Relaxed structures: Pm-3m LiTl(110) on F-43m BeS(110)

2 cells of LiTl(110) on 2 of BeS(110), with [1-1-1] along [1-1-2]; the film is strained by +0.3% and +0.3% in the plane and +0.0% along its normal. The learned potential PET-MAD placed the film on the substrate, for up to three pairs of terminations. DFT then relaxed up to 6 Å on each side of the interface, with the rest of the substrate held and the rest of the film rigid, and the same atoms of each slab alone.

The interface (22 Be, 10 Li, 22 S and 10 Tl atoms), relaxed in r2SCAN+rVV10:
64
Lattice="3.4399 4.8647 0 -3.4399 4.8647 0 0 0 43.2" pbc="T T F"
S -1.722 3.59 6.984
S 1.717 3.59 6.984
Be -0.002 4.526 7.475
Be -0.002 9.39 7.475
Be -1.718 2.434 8.734
Be -1.718 7.299 8.734
S 0.002 1.22 8.792
S 0.002 6.085 8.792
S -1.72 3.641 10.49
S 1.72 3.641 10.49
Be 0.001 4.861 10.521
Be 0.001 9.726 10.521
S 0 1.216 12.214
Be -1.72 2.432 12.214
Be 1.72 2.432 12.214
S 0 6.081 12.214
Be 0 0 13.934
S -1.72 3.648 13.934
S 1.72 3.648 13.934
Be 0 4.865 13.934
S 0 1.216 15.653
Be -1.72 2.432 15.653
Be 1.72 2.432 15.653
S 0 6.081 15.653
Be 0 0 17.373
S -1.72 3.648 17.373
S 1.72 3.648 17.373
Be 0 4.865 17.373
S 0 1.216 19.093
Be -1.72 2.432 19.093
Be 1.72 2.432 19.093
S 0 6.081 19.093
S -1.719 3.649 20.807
S 1.721 3.649 20.807
Be -3.439 4.863 20.806
Be 0.001 4.863 20.806
S 0.002 1.229 22.531
S 0.002 6.094 22.531
Be -1.718 7.292 22.524
Be 1.722 7.292 22.524
Be 0.002 4.748 24.097
Be 0.002 9.612 24.097
S -1.718 3.637 24.224
S 1.722 3.637 24.224
Li -1.7 3.285 26.515
Li 1.74 3.284 26.515
Tl 0.017 0.915 26.696
Tl 0.017 5.78 26.696
Tl 0.022 3.351 28.897
Tl 0.022 8.216 28.897
Li -1.701 5.779 29.072
Li 1.739 5.779 29.072
Tl 0.022 0.938 31.403
Li -1.698 3.37 31.403
Li 1.742 3.37 31.403
Tl 0.022 5.803 31.403
Li -1.705 5.806 33.699
Li 1.735 5.806 33.699
Tl 0.013 3.374 33.885
Tl 0.013 8.239 33.885
Tl 0.01 0.939 36.146
Tl 0.01 5.804 36.146
Li -1.71 3.371 36.257
Li 1.73 3.371 36.257

The strained slab of Pm-3m LiTl(110) alone (10 Li and 10 Tl atoms), relaxed in r2SCAN+rVV10:
20
Lattice="3.4399 4.8647 0 -3.4399 4.8647 0 0 0 23.04" pbc="T T F"
Li -1.695 3.422 6.576
Li 1.743 3.417 6.576
Tl 0.022 0.987 6.702
Tl 0.027 5.85 6.709
Tl 0.024 3.413 9.002
Tl 0.026 8.283 8.998
Li -1.692 5.848 9.187
Li 1.747 5.847 9.189
Tl 0.031 0.98 11.517
Li -1.689 3.412 11.517
Li 1.751 3.412 11.517
Tl 0.031 5.845 11.517
Li -1.695 5.848 13.813
Li 1.744 5.848 13.813
Tl 0.022 3.416 13.999
Tl 0.022 8.281 13.999
Tl 0.02 0.981 16.26
Tl 0.02 5.846 16.26
Li -1.701 3.413 16.371
Li 1.739 3.413 16.371
